Relaxed surfaces of CsTi3O6 (Cm)

Miller indices refer to the conventional cell with roughly a = 5.2 Å, b = 8.9 Å, c = 7.4 Å, beta = 103.4°. A slab's termination, or an adsorbate's site, needn't be the most stable one. Unless it was free, the lattice is the bulk crystal's, which may come from another functional.

A (001) slab (4 Cs, 24 O and 12 Ti atoms, net moment 4 μB), relaxed in r2SCAN with the first 14 atoms held:
40
Lattice="5.1701 0 0 0 8.9051 0 0 0 30.7141" pbc="T T F"
O 0.088 0 12.745
O 2.673 4.453 12.745
O 2.677 1.501 12.789
O 0.092 2.951 12.789
O 0.092 5.954 12.789
O 2.677 7.404 12.789
Cs 1.766 0 15.357
Cs 4.351 4.453 15.357
O 0.141 0 17.945
O 2.685 1.511 17.914
O 0.1 2.941 17.914
O 2.726 4.453 17.945
O 0.1 5.964 17.914
O 2.685 7.394 17.914
Cs 5.129 0 8.5
O 0.894 1.494 10.744
O 0.894 7.411 10.744
O 3.512 0 10.777
O 3.501 2.933 10.755
O 0.932 4.453 10.775
O 3.501 5.972 10.755
Ti 4.385 4.453 11.648
Ti 1.819 0 11.701
Ti 1.813 2.954 11.754
Ti 1.813 5.951 11.754
Ti 4.386 1.532 11.861
Ti 4.386 7.373 11.861
Ti 1.01 4.453 18.766
Ti 3.579 0 18.95
Ti 0.996 1.482 18.971
Ti 3.583 2.91 18.974
Ti 3.583 5.995 18.974
Ti 0.996 7.423 18.971
O 1.86 0 19.93
O 1.856 2.979 19.93
O 4.466 4.453 19.914
O 1.856 5.926 19.93
O 4.47 1.518 19.975
O 4.47 7.387 19.975
Cs 0.934 4.453 22.2

A (010) slab (3 Cs, 18 O and 9 Ti atoms, net moment 3 μB), relaxed in r2SCAN:
30
Lattice="5.1701 0 0 1.7921 7.1671 0 0 0 28.3274" pbc="T T F"
O 3.64 0.934 8.249
O 3.409 6.212 8.273
Ti 1.822 7.115 8.551
Ti 2.613 0.052 9.528
O 0.941 1.106 9.72
Cs 4.087 3.579 9.705
O 6.031 6.044 9.742
Ti 5.165 0.002 11.231
O 3.465 0.975 11.186
O 3.515 6.18 11.203
Ti 4.376 7.093 12.629
O 0.898 1.033 12.703
O 6.106 6.177 12.727
Ti 5.141 0.166 14.164
O 3.47 1.027 14.164
Cs 1.87 3.607 14.164
O 3.536 6.201 14.164
O 0.898 1.033 15.624
O 6.106 6.177 15.6
Ti 4.376 7.093 15.699
Ti 5.165 0.002 17.096
O 3.465 0.975 17.141
O 3.515 6.18 17.124
O 0.941 1.106 18.607
Cs 4.087 3.579 18.622
O 6.031 6.044 18.586
Ti 2.613 0.052 18.799
Ti 1.822 7.115 19.776
O 3.64 0.934 20.078
O 3.409 6.212 20.055

A (001) slab (2 Cs, 12 O and 6 Ti atoms, net moment 1.7 μB), relaxed in r2SCAN with the first 7 atoms held:
20
Lattice="5.1485 0 0 2.5527 4.4712 0 0 0 28.1568" pbc="T T F"
Cs 4.262 1.527 12.8
O 5.078 0.122 15.388
O 2.494 1.563 15.357
O 5.108 3.08 15.357
Ti 3.338 3.118 16.284
Ti 3.322 0.116 16.417
Ti 5.953 1.643 16.417
O 3.404 0.031 8.265
O 5.986 1.53 8.265
O 3.389 3.031 8.264
Ti 4.257 1.536 9.025
Ti 1.69 0.043 9.285
Ti 6.825 3.025 9.285
O 5.119 0.051 10.225
O 2.554 1.534 10.222
O 5.103 3.014 10.222
O 1.65 0.134 17.429
O 4.203 1.629 17.384
O 6.767 3.105 17.429
Cs 3.362 3.077 19.764

A (13-3) slab (6 Cs, 36 O and 18 Ti atoms, net moment 6 μB), relaxed in r2SCAN with the first 20 atoms held:
60
Lattice="8.9424 0 0 -2.9544 9.9006 0 0 0 26.4142" pbc="T T F"
Cs -0.048 6.158 11.917
O -0.005 3.088 12.418
O 5.973 3.108 12.44
Ti 1.475 1.775 12.463
Ti 7.474 1.82 12.509
O 2.981 3.067 12.46
O 2.926 0.441 12.6
O -0.028 0.473 12.634
O 5.956 0.465 12.581
Ti 4.477 1.7 12.577
Cs 4.411 7.934 13.78
Ti 5.934 3.551 14.327
O 7.44 4.843 14.324
O 1.49 4.884 14.303
O 4.453 4.864 14.281
O 1.473 2.241 14.444
Ti -0.006 3.476 14.441
Ti 2.99 3.596 14.373
O 4.431 2.249 14.497
O 7.385 2.217 14.463
Cs 0.002 2.433 8.192
O 3.035 6.931 8.686
O 0.017 9.385 8.708
O 5.995 9.404 8.691
O 3.034 9.45 8.747
O 0.019 6.872 8.835
O 5.984 6.896 8.816
Ti 1.51 7.998 8.962
Ti -1.47 8.055 8.997
Ti 4.523 8.078 8.993
Cs 4.445 4.481 10.161
O 1.489 1.359 10.525
Ti 3.063 0.089 10.592
Ti 5.899 0.087 10.564
O 7.482 1.331 10.55
O 4.489 1.448 10.572
Ti 0.008 0.041 10.717
O 1.525 8.521 10.745
O -1.475 8.529 10.759
O 4.49 8.516 10.763
Cs -0.085 9.837 15.633
O -0.015 6.729 16.073
O 2.991 6.685 16.097
O 5.914 6.687 16.098
O 2.989 4.003 16.303
O 5.929 4.002 16.33
Ti -1.431 5.321 16.28
Ti 1.385 5.307 16.277
O -0.042 3.915 16.352
Ti 4.463 5.169 16.39
Cs 7.312 1.528 17.565
Ti 2.938 7.257 17.819
Ti 5.963 7.269 17.827
Ti -0.007 7.256 17.911
O -1.533 8.407 18.006
O 1.498 8.42 17.975
O 4.457 5.844 18.112
O -1.545 5.886 18.115
O 1.511 5.902 18.129
O 4.455 8.368 18.065

A (201) slab (5 Cs, 30 O and 15 Ti atoms, net moment 5 μB), relaxed in r2SCAN with the first 10 atoms held:
50
Lattice="8.9051 0 0 -4.4525 8.3979 0 0 0 25.7532" pbc="T T F"
Cs 4.453 8.045 12.602
O 2.951 2.711 12.692
O 5.954 2.711 12.692
O 0 2.75 12.672
Ti 4.453 4.112 12.848
Ti -1.521 4 12.921
Ti 1.521 4 12.921
O 0 5.336 13.132
O 2.941 5.383 13.151
O 5.964 5.383 13.151
O 0 0.184 8.164
Cs 4.453 5.438 8.19
O 2.98 0.149 8.284
O 5.925 0.149 8.284
Ti 1.507 1.205 8.675
Ti 7.398 1.205 8.675
Ti 4.453 1.297 8.685
O 0 2.635 8.749
O 2.972 2.638 8.66
O 5.933 2.638 8.66
Cs 0 6.644 10.443
O 1.496 1.336 10.506
O 7.409 1.336 10.506
O 4.453 1.384 10.506
Ti 0 2.794 10.626
Ti 2.925 2.797 10.693
Ti 5.98 2.797 10.693
O -1.499 4.103 10.924
O 1.499 4.103 10.924
O 4.453 4.083 10.855
Cs 4.453 1.089 14.764
O -1.509 4.015 14.926
O 1.509 4.015 14.926
O 4.453 4.096 14.944
Ti 0 5.429 15.059
Ti 2.922 5.258 15.172
Ti 5.983 5.258 15.172
O 4.453 6.721 15.307
O -1.523 6.806 15.283
O 1.523 6.806 15.283
O 0 5.525 17.047
O 2.949 5.509 17.106
O 5.956 5.509 17.106
Ti -1.494 6.934 17.107
Ti 1.494 6.934 17.107
Ti 4.453 6.88 17.106
Cs 0 2.405 17.247
O -2.993 7.987 17.535
O 0 7.986 17.53
O 2.993 7.987 17.535
